Relaxed structures: Sc(0001) on K-ended KMgF3(001) (cubic perovskite structure)

The metal film is strained to fit the substrate, and the learned potential PET-MAD placed it. DFT then relaxed the substrate's upper half and the film's two nearest planes, with the rest of the film rigid.

The interface (45 F, 15 K, 15 Mg and 36 Sc atoms), relaxed in r2SCAN+rVV10:
111
Lattice="3.9621 3.9621 0 -11.8864 7.9243 0 0 0 32.0399" pbc="T T F"
F 0 1.981 5.501
F -5.943 3.962 5.5
F -1.981 3.962 5.5
F 1.981 3.962 5.5
F -7.924 5.943 5.501
F -3.962 5.943 5.501
F 0 5.943 5.501
F -9.905 7.924 5.5
F -5.943 7.924 5.5
F -7.924 9.905 5.501
Mg -1.981 1.981 5.614
Mg 1.981 1.981 5.614
Mg -5.943 5.943 5.614
Mg -1.981 5.943 5.614
Mg -5.943 9.905 5.614
K 0 0 7.501
F -1.981 1.981 7.549
F 1.981 1.981 7.549
K -3.962 3.962 7.501
K 0 3.962 7.501
F -5.943 5.943 7.549
F -1.981 5.943 7.549
K -7.924 7.924 7.501
K -3.962 7.924 7.501
F -5.943 9.905 7.549
Mg -1.981 1.981 9.528
F 0 1.981 9.528
Mg 1.981 1.981 9.528
F -5.943 3.962 9.528
F -1.981 3.962 9.528
F 1.981 3.962 9.528
F -7.924 5.943 9.528
Mg -5.943 5.943 9.528
F -3.962 5.943 9.528
Mg -1.981 5.943 9.528
F 0 5.943 9.528
F -9.905 7.924 9.528
F -5.943 7.924 9.528
F -7.924 9.905 9.528
Mg -5.943 9.905 9.528
F -1.982 1.978 11.48
K -3.968 3.967 11.468
K 0.002 3.959 11.476
F -5.959 5.956 11.549
F -2.016 5.978 11.501
K -7.925 7.92 11.501
K -3.969 7.928 11.499
F -9.874 9.872 11.507
K -7.921 11.877 11.477
F -5.93 9.886 11.552
Mg -1.983 1.982 13.424
F 0.021 1.979 13.415
F 1.969 3.933 13.421
F -1.975 3.991 13.405
F -0.028 5.942 13.41
F -3.958 5.948 13.516
Mg -1.987 5.95 13.486
F -9.903 7.922 13.511
F -1.99 7.917 13.511
Mg -9.905 9.892 13.498
F -7.934 9.894 13.517
F -7.927 5.934 13.597
Mg -5.925 5.915 13.554
F -5.946 7.917 13.594
Mg -5.97 9.922 13.562
K -0.165 0.138 15.307
F -1.991 2 15.305
K -3.824 3.841 15.272
K 0.004 3.972 15.424
K -7.882 7.875 15.394
K -4.014 7.952 15.412
F -2.005 5.975 15.649
F -9.891 9.848 15.623
F -6.108 10.055 15.645
F -5.782 5.761 15.656
Sc -5.559 5.484 17.83
Sc -2.081 6.127 17.848
Sc -9.784 9.693 17.814
Sc -6.341 10.295 17.823
Sc -3.1 3.181 18.714
Sc -0.876 0.641 18.845
Sc -7.558 7.571 18.942
Sc 0.016 3.887 19.03
Sc -4.39 8.179 18.968
Sc -3.647 5.48 20.85
Sc -8.018 9.938 20.886
Sc 0.938 1.152 21.081
Sc -0.655 6.167 21.125
Sc -6.567 4.617 21.191
Sc -9.025 6.613 21.245
Sc -1.563 3.09 21.394
Sc 1.688 4.079 21.508
Sc -5.889 7.582 21.491
Sc -1.063 1.421 23.913
Sc 2.019 2.301 23.913
Sc -3.264 3.622 23.913
Sc -0.183 4.502 23.913
Sc -5.465 5.823 23.913
Sc -2.384 6.704 23.913
Sc -7.667 8.024 23.913
Sc -4.585 8.905 23.913
Sc -6.786 11.106 23.913
Sc 0.698 0.98 26.506
Sc -1.503 3.182 26.506
Sc 1.578 4.062 26.506
Sc -3.705 5.383 26.506
Sc -0.623 6.263 26.506
Sc -8.987 6.704 26.506
Sc -5.906 7.584 26.506
Sc -2.824 8.464 26.506
Sc -8.107 9.785 26.506

The strained film alone (36 Sc atoms), relaxed in r2SCAN+rVV10:
36
Lattice="3.9621 3.9621 0 -11.8864 7.9243 0 0 0 32.0399" pbc="T T F"
Sc 2.002 2.31 18.511
Sc -3.281 3.626 18.524
Sc -5.488 5.829 18.516
Sc -2.393 6.722 18.512
Sc -6.795 11.108 18.509
Sc -1.091 1.425 18.603
Sc -0.208 4.499 18.642
Sc -7.687 8.015 18.583
Sc -4.607 8.895 18.657
Sc 0.735 1.018 21.182
Sc -1.481 3.216 21.221
Sc 1.607 4.093 21.211
Sc -6.746 4.54 21.195
Sc -3.666 5.435 21.164
Sc -0.595 6.311 21.195
Sc -8.968 6.746 21.212
Sc -5.88 7.613 21.217
Sc -8.073 9.835 21.175
Sc -1.063 1.421 23.913
Sc 2.019 2.301 23.913
Sc -3.264 3.622 23.913
Sc -0.183 4.502 23.913
Sc -5.465 5.823 23.913
Sc -2.384 6.704 23.913
Sc -7.667 8.024 23.913
Sc -4.585 8.905 23.913
Sc -6.786 11.106 23.913
Sc 0.698 0.98 26.506
Sc -1.503 3.182 26.506
Sc 1.578 4.062 26.506
Sc -3.705 5.383 26.506
Sc -0.623 6.263 26.506
Sc -8.987 6.704 26.506
Sc -5.906 7.584 26.506
Sc -2.824 8.464 26.506
Sc -8.107 9.785 26.506

The substrate's slab alone (45 F, 15 K and 15 Mg atoms), relaxed in r2SCAN+rVV10:
75
Lattice="3.9621 3.9621 0 -11.8864 7.9243 0 0 0 32.0399" pbc="T T F"
F 0 1.981 5.5
F -5.943 3.962 5.5
F -1.981 3.962 5.5
F 1.981 3.962 5.5
F -7.924 5.943 5.5
F -3.962 5.943 5.5
F 0 5.943 5.5
F -9.905 7.924 5.5
F -5.943 7.924 5.5
F -7.924 9.905 5.5
Mg -1.981 1.981 5.614
Mg 1.981 1.981 5.614
Mg -5.943 5.943 5.614
Mg -1.981 5.943 5.614
Mg -5.943 9.905 5.614
K 0 0 7.501
F -1.981 1.981 7.549
F 1.981 1.981 7.549
K -3.962 3.962 7.501
K 0 3.962 7.501
F -5.943 5.943 7.549
F -1.981 5.943 7.549
K -7.924 7.924 7.501
K -3.962 7.924 7.501
F -5.943 9.905 7.549
Mg -1.981 1.981 9.528
F 0 1.981 9.528
Mg 1.981 1.981 9.528
F -5.943 3.962 9.528
F -1.981 3.962 9.528
F 1.981 3.962 9.528
F -7.924 5.943 9.528
Mg -5.943 5.943 9.528
F -3.962 5.943 9.528
Mg -1.981 5.943 9.528
F 0 5.943 9.528
F -9.905 7.924 9.528
F -5.943 7.924 9.528
F -7.924 9.905 9.528
Mg -5.943 9.905 9.528
K 0 0 11.509
F -1.981 1.981 11.509
F 1.981 1.981 11.509
K -3.962 3.962 11.509
K 0 3.962 11.509
F -5.943 5.943 11.509
F -1.981 5.943 11.509
K -7.924 7.924 11.509
K -3.962 7.924 11.509
F -5.943 9.905 11.509
Mg -1.981 1.981 13.509
F 0 1.981 13.48
Mg 1.981 1.981 13.509
F -5.943 3.962 13.48
F -1.981 3.962 13.48
F 1.981 3.962 13.48
F -7.924 5.943 13.48
Mg -5.943 5.943 13.509
F -3.962 5.943 13.48
Mg -1.981 5.943 13.509
F 0 5.943 13.48
F -9.905 7.924 13.48
F -5.943 7.924 13.48
F -7.924 9.905 13.48
Mg -5.943 9.905 13.509
K 0 0 15.407
K -3.962 3.962 15.407
K 0.001 3.962 15.407
K -7.924 7.924 15.407
K -3.962 7.924 15.407
F -1.981 1.981 15.475
F 1.981 1.981 15.475
F -5.943 5.943 15.475
F -1.981 5.943 15.475
F -5.943 9.905 15.475

The strained film alone (36 Sc atoms), relaxed in r2SCAN+rVV10:
36
Lattice="3.9621 3.9621 0 -11.8864 7.9243 0 0 0 32.0399" pbc="T T F"
Sc -0.248 1.569 17.393
Sc -2.449 3.771 17.393
Sc 0.633 4.651 17.393
Sc -4.65 5.972 17.393
Sc -1.568 6.852 17.393
Sc -9.933 7.293 17.393
Sc -6.851 8.173 17.393
Sc -3.769 9.053 17.393
Sc -9.052 10.374 17.393
Sc -3.729 2.496 20.031
Sc -0.647 3.376 20.031
Sc 2.434 4.257 20.031
Sc -5.93 4.697 20.031
Sc -2.849 5.577 20.031
Sc -8.131 6.898 20.031
Sc -5.05 7.779 20.031
Sc -10.333 9.099 20.031
Sc -7.251 9.98 20.031
Sc -0.224 1.598 22.726
Sc -2.425 3.799 22.726
Sc 0.657 4.68 22.726
Sc -4.626 6 22.726
Sc -1.544 6.881 22.726
Sc -9.909 7.321 22.726
Sc -6.827 8.202 22.726
Sc -3.745 9.082 22.726
Sc -9.028 10.403 22.726
Sc -0.664 3.359 25.318
Sc 2.418 4.239 25.318
Sc -5.947 4.68 25.318
Sc -2.865 5.56 25.318
Sc 0.217 6.441 25.318
Sc -8.148 6.881 25.318
Sc -5.066 7.761 25.318
Sc -10.349 9.082 25.318
Sc -7.267 9.963 25.318
